Relaxed surfaces of Hf4CN (I41md)

Miller indices refer to the conventional cell with roughly a = 7.6 Å, c = 6.6 Å. A slab's termination, or an adsorbate's site, needn't be the most stable one. Unless it was free, the lattice is the bulk crystal's, which may come from another functional.

A (101) slab (8 C, 32 Hf and 8 N atoms), relaxed in r2SCAN with the first 25 atoms held:
48
Lattice="6.2972 0 0 -2.8454 12.1121 0 0 0 24.9538" pbc="T T F"
N 0.314 0.228 6.708
Hf 3.374 2.598 7.387
Hf -1.197 8.534 7.379
C 0.527 9.894 7.422
C 5.135 3.885 7.458
Hf 0.206 2.087 7.567
Hf 3.783 5.673 7.616
Hf 1.907 8.139 7.627
Hf -0.79 11.711 7.588
Hf 2.34 11.266 7.742
Hf 0.614 5.242 7.767
C 1.994 1.528 8.772
C 3.744 7.554 8.815
Hf 5.08 3.835 9.793
Hf 0.509 9.891 9.793
Hf 3.8 0.926 10.02
Hf 1.932 3.401 10.02
N 0.554 5.172 9.983
Hf -0.771 6.982 10.02
Hf 3.658 9.457 10.02
N 2.28 11.228 9.983
Hf 0.621 0.469 10.224
Hf 2.347 6.525 10.224
N 3.703 2.795 11.227
N -0.868 8.851 11.227
Hf 2.207 11.179 12.203
Hf 0.502 5.127 12.25
Hf 5.491 2.213 12.53
Hf 3.657 4.688 12.488
C 2.286 6.489 12.529
Hf 0.937 8.291 12.495
Hf -0.931 10.74 12.525
C 0.558 0.413 12.553
Hf 2.377 1.826 12.718
Hf 4.135 7.852 12.718
C -0.851 4.13 13.736
C 0.9 10.174 13.768
Hf 2.257 6.438 14.745
Hf 0.56 0.427 14.808
Hf 0.93 3.509 14.91
Hf -0.956 5.999 14.902
Hf 2.675 9.576 14.937
Hf 0.818 12.086 14.923
N 2.323 1.764 15.107
Hf 4.037 3.122 15.07
N 4.021 7.79 15.071
Hf -0.512 9.074 15.076
N 2.561 11.436 15.769

A (101) slab with H added as an adsorbate (8 C, 1 H, 32 Hf and 8 N atoms), relaxed in r2SCAN with the first 25 atoms held:
49
Lattice="6.2972 0 0 -2.8454 12.1121 0 0 0 24.9538" pbc="T T F"
N 2.554 11.43 6.694
N 2.323 1.752 7.358
Hf 4.049 3.105 7.395
N 4.006 7.782 7.384
Hf -0.525 9.073 7.384
Hf 2.653 9.561 7.508
Hf 0.796 12.065 7.52
Hf 0.937 3.504 7.565
Hf -0.959 5.993 7.566
Hf 0.544 0.419 7.666
Hf 2.245 6.427 7.709
C -0.856 4.123 8.733
C 0.882 10.159 8.691
Hf 2.378 1.795 9.718
Hf 4.103 7.851 9.718
C 0.583 0.44 9.942
C 2.309 6.496 9.942
Hf 5.495 2.222 9.978
Hf 3.643 4.676 9.978
Hf 0.924 8.279 9.978
Hf -0.928 10.732 9.978
Hf 0.495 5.127 10.214
Hf 2.221 11.183 10.214
N 3.703 2.795 11.227
N -0.868 8.851 11.227
Hf 0.631 0.47 12.191
Hf 2.34 6.511 12.245
Hf 1.915 3.38 12.448
Hf -0.779 6.977 12.444
Hf 3.802 0.927 12.5
N 0.569 5.176 12.491
Hf 3.665 9.464 12.485
N 2.297 11.246 12.498
Hf 5.046 3.833 12.639
Hf 0.506 9.874 12.652
C 3.74 7.55 13.613
C 1.966 1.513 13.695
Hf 0.609 5.223 14.675
Hf 2.337 11.253 14.727
Hf 0.164 2.075 14.871
Hf 3.798 5.718 14.897
Hf 1.954 8.144 14.883
Hf -0.804 11.694 14.862
C 5.099 3.904 14.988
C 0.54 9.868 15.032
Hf 3.335 2.634 15.075
Hf -1.186 8.519 15.079
N 0.31 0.23 15.752
H 3.566 7.45 16.144

A (101) slab with H added as an adsorbate (8 C, 1 H, 32 Hf and 8 N atoms), relaxed in r2SCAN with the first 25 atoms held:
49
Lattice="6.2972 0 0 -2.8454 12.1121 0 0 0 24.9538" pbc="T T F"
N 2.554 11.43 6.694
N 2.323 1.752 7.358
Hf 4.049 3.105 7.395
N 4.006 7.782 7.384
Hf -0.525 9.073 7.384
Hf 2.653 9.561 7.508
Hf 0.796 12.065 7.52
Hf 0.937 3.504 7.565
Hf -0.959 5.993 7.566
Hf 0.544 0.419 7.666
Hf 2.245 6.427 7.709
C -0.856 4.123 8.733
C 0.882 10.159 8.691
Hf 2.378 1.795 9.718
Hf 4.103 7.851 9.718
C 0.583 0.44 9.942
C 2.309 6.496 9.942
Hf 5.495 2.222 9.978
Hf 3.643 4.676 9.978
Hf 0.924 8.279 9.978
Hf -0.928 10.732 9.978
Hf 0.495 5.127 10.214
Hf 2.221 11.183 10.214
N 3.703 2.795 11.227
N -0.868 8.851 11.227
Hf 0.629 0.475 12.195
Hf 2.339 6.507 12.236
Hf 3.805 0.926 12.485
Hf 1.931 3.391 12.452
N 0.565 5.172 12.483
Hf -0.781 6.98 12.457
Hf 3.645 9.455 12.483
N 2.298 11.249 12.498
Hf 5.067 3.832 12.637
Hf 0.495 9.883 12.652
C 1.979 1.521 13.689
C 3.73 7.538 13.662
Hf 0.626 5.233 14.686
Hf 2.335 11.264 14.729
Hf 1.873 8.13 14.836
Hf 0.2 2.085 14.885
Hf 3.772 5.653 14.855
Hf -0.794 11.711 14.87
C 5.131 3.892 14.988
C 0.531 9.894 15.05
Hf 3.379 2.596 15.067
Hf -1.219 8.551 15.069
N 0.312 0.234 15.754
H 2.043 6.308 15.82

A (101) slab with H added as an adsorbate (8 C, 1 H, 32 Hf and 8 N atoms), relaxed in r2SCAN with the first 25 atoms held:
49
Lattice="6.2972 0 0 -2.8454 12.1121 0 0 0 24.9538" pbc="T T F"
N 0.314 0.228 6.708
Hf 3.374 2.598 7.387
Hf -1.197 8.534 7.379
C 0.527 9.894 7.422
C 5.135 3.885 7.458
Hf 0.206 2.087 7.567
Hf 3.783 5.673 7.616
Hf 1.907 8.139 7.627
Hf -0.79 11.711 7.588
Hf 2.34 11.266 7.742
Hf 0.614 5.242 7.767
C 1.994 1.528 8.772
C 3.744 7.554 8.815
Hf 5.08 3.835 9.793
Hf 0.509 9.891 9.793
Hf 3.8 0.926 10.02
Hf 1.932 3.401 10.02
N 0.554 5.172 9.983
Hf -0.771 6.982 10.02
Hf 3.658 9.457 10.02
N 2.28 11.228 9.983
Hf 0.621 0.469 10.224
Hf 2.347 6.525 10.224
N 3.703 2.795 11.227
N -0.868 8.851 11.227
Hf 2.206 11.181 12.202
Hf 0.503 5.129 12.265
Hf 5.483 2.205 12.535
Hf 3.653 4.688 12.484
C 2.288 6.493 12.529
Hf 0.945 8.298 12.489
Hf -0.93 10.734 12.534
C 0.559 0.41 12.557
Hf 2.37 1.822 12.715
Hf 4.139 7.85 12.711
C -0.861 4.12 13.686
C 0.909 10.177 13.77
Hf 2.25 6.439 14.73
Hf 0.556 0.428 14.812
Hf 0.883 3.505 14.944
Hf -0.973 5.954 14.938
Hf 2.69 9.574 14.934
Hf 0.825 12.092 14.916
N 2.317 1.8 15.076
Hf 4.036 3.136 15.094
N 4.045 7.76 15.055
Hf -0.492 9.052 15.074
N 2.561 11.431 15.767
H -0.738 4.214 16.165

A (101) slab (8 C, 32 Hf and 8 N atoms), relaxed in r2SCAN with the first 25 atoms held:
48
Lattice="6.2972 0 0 -2.8454 12.1121 0 0 0 24.9538" pbc="T T F"
N 2.554 11.43 6.694
N 2.323 1.752 7.358
Hf 4.049 3.105 7.395
N 4.006 7.782 7.384
Hf -0.525 9.073 7.384
Hf 2.653 9.561 7.508
Hf 0.796 12.065 7.52
Hf 0.937 3.504 7.565
Hf -0.959 5.993 7.566
Hf 0.544 0.419 7.666
Hf 2.245 6.427 7.709
C -0.856 4.123 8.733
C 0.882 10.159 8.691
Hf 2.378 1.795 9.718
Hf 4.103 7.851 9.718
C 0.583 0.44 9.942
C 2.309 6.496 9.942
Hf 5.495 2.222 9.978
Hf 3.643 4.676 9.978
Hf 0.924 8.279 9.978
Hf -0.928 10.732 9.978
Hf 0.495 5.127 10.214
Hf 2.221 11.183 10.214
N 3.703 2.795 11.227
N -0.868 8.851 11.227
Hf 0.63 0.475 12.192
Hf 2.341 6.513 12.235
Hf 3.802 0.924 12.49
Hf 1.925 3.388 12.454
N 0.57 5.177 12.49
Hf -0.781 6.977 12.451
Hf 3.657 9.459 12.485
N 2.298 11.248 12.495
Hf 5.056 3.831 12.643
Hf 0.504 9.873 12.654
C 1.974 1.516 13.691
C 3.735 7.543 13.653
Hf 0.603 5.23 14.691
Hf 2.328 11.257 14.726
Hf 1.907 8.137 14.842
Hf 0.183 2.072 14.877
Hf 3.778 5.671 14.854
Hf -0.806 11.697 14.864
C 5.123 3.883 14.993
C 0.525 9.888 15.048
Hf 3.36 2.606 15.073
Hf -1.192 8.523 15.086
N 0.306 0.223 15.755

A (101) slab (6 C, 24 Hf and 6 N atoms), relaxed in r2SCAN with the first 12 atoms held:
36
Lattice="6.2972 0 0 -1.7259 6.0561 0 0 0 28.9175" pbc="T T F"
N 2.594 2.795 12.477
Hf 5.676 0.469 13.48
Hf 2.497 0.926 13.683
Hf 4.365 3.401 13.683
N -0.554 5.172 13.721
Hf 1.217 3.835 13.911
C 4.292 1.514 14.924
Hf -0.652 5.245 15.945
Hf -0.192 2.07 16.204
C 1.143 3.89 16.169
Hf 2.528 5.673 16.204
Hf 2.957 2.521 16.441
N -0.829 5.379 7.918
N 3.952 1.77 8.617
Hf 2.234 3.067 8.633
Hf -0.966 3.537 8.778
Hf 0.905 6.015 8.778
Hf 5.741 0.42 8.866
C 0.816 4.138 9.957
Hf 3.902 1.808 10.981
C 5.739 0.422 11.119
Hf 0.799 2.212 11.197
Hf 2.662 4.681 11.197
Hf -0.491 5.124 11.517
N 6.049 0.188 17.445
Hf 1.112 3.914 18.465
Hf 1.527 0.794 18.691
N 2.889 2.573 18.691
Hf 4.226 4.37 18.691
Hf 4.676 1.224 18.876
C -0.277 4.963 19.897
Hf 2.845 2.606 20.91
Hf -0.326 3.04 21.058
Hf 1.558 5.536 21.058
C 4.64 1.251 21.22
Hf -1.626 5.981 21.342

A (101) slab (12 C, 48 Hf and 12 N atoms), relaxed in r2SCAN with the first 26 atoms held:
72
Lattice="6.2972 0 0 -2.8454 12.1121 0 0 0 29.9307" pbc="T T F"
N 3.703 2.795 12.477
N -0.868 8.851 12.477
Hf 0.621 0.469 13.48
Hf 2.347 6.525 13.48
Hf 3.8 0.926 13.683
Hf 1.932 3.401 13.683
N 0.554 5.172 13.721
Hf -0.771 6.982 13.683
Hf 3.658 9.457 13.683
N 2.28 11.228 13.721
Hf 5.08 3.835 13.911
Hf 0.509 9.891 13.911
C 2.005 1.514 14.924
C 3.731 7.57 14.924
Hf 0.652 5.245 15.945
Hf 2.378 11.301 15.945
Hf 0.192 2.07 16.204
C 5.154 3.89 16.169
Hf 3.769 5.673 16.204
Hf 1.918 8.126 16.204
C 0.583 9.946 16.169
Hf -0.802 11.729 16.204
Hf 3.34 2.521 16.441
Hf -1.231 8.577 16.441
N 0.251 0.19 17.454
N 1.977 6.246 17.454
N 2.555 11.434 7.919
N 2.329 1.769 8.599
Hf 4.045 3.121 8.629
N 4.026 7.799 8.631
Hf -0.514 9.081 8.625
Hf 0.94 3.517 8.797
Hf -0.947 6.007 8.81
Hf 2.677 9.579 8.767
Hf 0.821 12.084 8.778
Hf 0.555 0.425 8.881
Hf 2.265 6.436 8.959
C 0.9 10.176 9.941
C -0.848 4.132 9.97
Hf 2.371 1.823 10.975
Hf 4.132 7.852 10.986
C 0.553 0.411 11.131
Hf 5.487 2.208 11.175
Hf 3.649 4.685 11.219
C 2.294 6.493 11.18
Hf 0.932 8.281 11.213
Hf -0.939 10.737 11.185
Hf 0.508 5.128 11.456
Hf 2.207 11.181 11.512
Hf 0.629 9.983 18.412
Hf 5.178 3.911 18.463
Hf 4.777 0.794 18.685
N 3.409 2.568 18.704
Hf 2.067 4.37 18.677
Hf 0.208 6.86 18.715
N -1.151 8.644 18.738
Hf 3.81 10.431 18.713
Hf 1.609 1.224 18.875
Hf 3.355 7.267 18.893
C 0.279 4.939 19.879
C 1.977 11.018 19.911
Hf 3.443 2.624 20.918
Hf -1.121 8.656 20.969
Hf 0.318 3.052 21.063
Hf 4.739 5.522 21.062
Hf 2.034 9.09 21.092
Hf 0.186 11.576 21.108
C 1.665 1.263 21.226
Hf 1.643 5.92 21.322
C 3.362 7.275 21.271
Hf 3.367 12.095 21.313
N 0.313 9.731 21.997

A (100) slab (6 C, 24 Hf and 6 N atoms), relaxed in r2SCAN with the first 12 atoms held:
36
Lattice="6.5934 0 0 0 7.5877 0 0 0 25.6887" pbc="T T F"
Hf 1.609 0 11.294
Hf 4.949 0 11.307
N 0.01 0 12.844
C 3.253 0 12.844
Hf 6.554 2.243 12.844
Hf 3.3 2.257 12.844
C 1.604 3.794 12.844
N 4.955 3.794 12.844
Hf 3.3 5.331 12.844
Hf 6.554 5.344 12.844
Hf 1.609 0 14.395
Hf 4.949 0 14.381
Hf 4.902 3.794 7.649
Hf 1.644 3.794 7.663
N 1.653 0 9.011
C 4.901 0 8.997
Hf 0.007 1.515 9.027
Hf 3.246 1.52 9.014
Hf 0.007 6.073 9.027
Hf 3.246 6.068 9.014
N 3.308 3.794 9.084
C 6.544 3.794 9.073
Hf 1.657 3.794 10.605
Hf 4.898 3.794 10.622
Hf 1.657 3.794 15.084
Hf 4.898 3.794 15.067
N 3.308 3.794 16.604
C 6.544 3.794 16.616
N 1.653 0 16.678
C 4.901 0 16.691
Hf 0.007 1.515 16.661
Hf 3.246 1.52 16.675
Hf 0.007 6.073 16.661
Hf 3.246 6.068 16.675
Hf 1.644 3.794 18.026
Hf 4.902 3.794 18.039

A (310) slab (10 C, 40 Hf and 10 N atoms), relaxed in r2SCAN with the first 20 atoms held:
60
Lattice="6.5934 0 0 -3.2967 11.9971 0 0 0 26.2877" pbc="T T F"
N 0.01 10.797 11.589
C 3.253 10.797 11.589
Hf -0.039 8.669 12.299
Hf 3.3 8.656 12.303
Hf 1.609 3.109 12.518
Hf 4.949 3.113 12.531
N -1.638 7.198 12.789
C 1.604 7.198 12.789
Hf -1.645 11.283 13.048
Hf 1.609 11.288 13.06
Hf -0.039 5.727 13.279
Hf 3.3 5.74 13.275
N 0.01 3.599 13.989
C 3.253 3.599 13.989
Hf -0.039 1.471 14.698
Hf 3.3 1.458 14.703
Hf -1.688 7.908 14.917
Hf 1.652 7.912 14.93
C 1.604 0 15.189
N 4.955 0 15.189
Hf -0.009 11.248 7.75
Hf 3.261 11.249 7.729
Hf 1.641 5.512 7.837
Hf 4.914 5.52 7.822
C -1.686 9.81 7.853
N 1.648 9.819 7.885
Hf 1.635 2.038 8.243
Hf 4.923 2.024 8.245
Hf 0.003 8.244 8.322
Hf 3.256 8.242 8.319
C -0.037 6.076 9.123
N 3.298 6.064 9.128
Hf 3.259 3.931 9.944
Hf 0.002 3.939 9.956
Hf -1.642 10.227 10.148
Hf 1.607 10.229 10.15
N 1.652 2.409 10.391
C 4.909 2.405 10.404
Hf -1.69 6.607 10.612
Hf 1.654 6.609 10.604
Hf 3.258 0.908 10.746
Hf 0.003 0.93 10.756
Hf 1.607 4.171 15.408
Hf 4.949 4.163 15.413
Hf 0.006 10.481 15.564
Hf 3.254 10.483 15.567
C -0.039 8.376 16.408
N 3.298 8.393 16.404
Hf -0.004 6.228 17.18
Hf 3.254 6.231 17.2
Hf 1.642 0.349 17.482
Hf 4.911 0.387 17.451
N 1.656 4.716 17.669
C 4.889 4.731 17.693
Hf -1.68 8.939 17.719
Hf 1.638 8.956 17.702
Hf -0.012 3.29 17.838
Hf 3.256 3.245 17.871
C -0.025 1.272 18.319
N 3.285 1.267 18.268

A (110) slab (8 C, 32 Hf and 8 N atoms), relaxed in r2SCAN with the first 20 atoms held:
48
Lattice="6.5934 0 0 0 10.7306 0 0 0 25.7306" pbc="T T F"
Hf 1.688 1.586 11.279
Hf 4.942 1.596 11.269
Hf 1.645 6.961 11.269
Hf 4.985 6.952 11.279
Hf 3.336 4.269 11.769
Hf 6.59 4.279 11.779
Hf 0.039 9.634 11.769
Hf 3.293 9.644 11.779
N 1.638 0 12.865
C 4.989 0 12.865
C 1.692 5.365 12.865
N 4.935 5.365 12.865
Hf 0.039 1.096 13.962
Hf 3.293 1.087 13.952
Hf 3.336 6.462 13.962
Hf 6.59 6.452 13.952
Hf 1.645 3.769 14.461
Hf 4.985 3.779 14.452
Hf 1.688 9.144 14.452
Hf 4.942 9.135 14.461
N 4.938 0.035 7.835
Hf 0.008 0.958 8.518
Hf 3.322 0.956 8.54
Hf 6.539 6.348 8.736
Hf 3.371 6.371 8.721
Hf 4.948 3.476 8.983
Hf 1.677 3.617 9.018
Hf 5 9.063 9.038
Hf 1.64 9.1 9.16
C 4.953 5.311 9.944
C 0.042 2.608 10.144
N 3.284 2.628 10.161
N 0.003 8.012 10.185
C 3.333 8.019 10.161
N 3.299 8.084 15.546
N 6.581 2.738 15.57
C 3.338 2.757 15.586
C 0.036 8.077 15.57
C 1.656 0.054 15.787
Hf 4.937 6.996 16.571
Hf 4.974 1.748 16.713
Hf 1.652 1.889 16.747
Hf 1.703 7.033 16.693
Hf 0.075 9.725 17.01
Hf 3.242 9.748 16.995
Hf 0.025 4.409 17.191
Hf 3.305 4.407 17.213
N 1.641 5.331 17.895
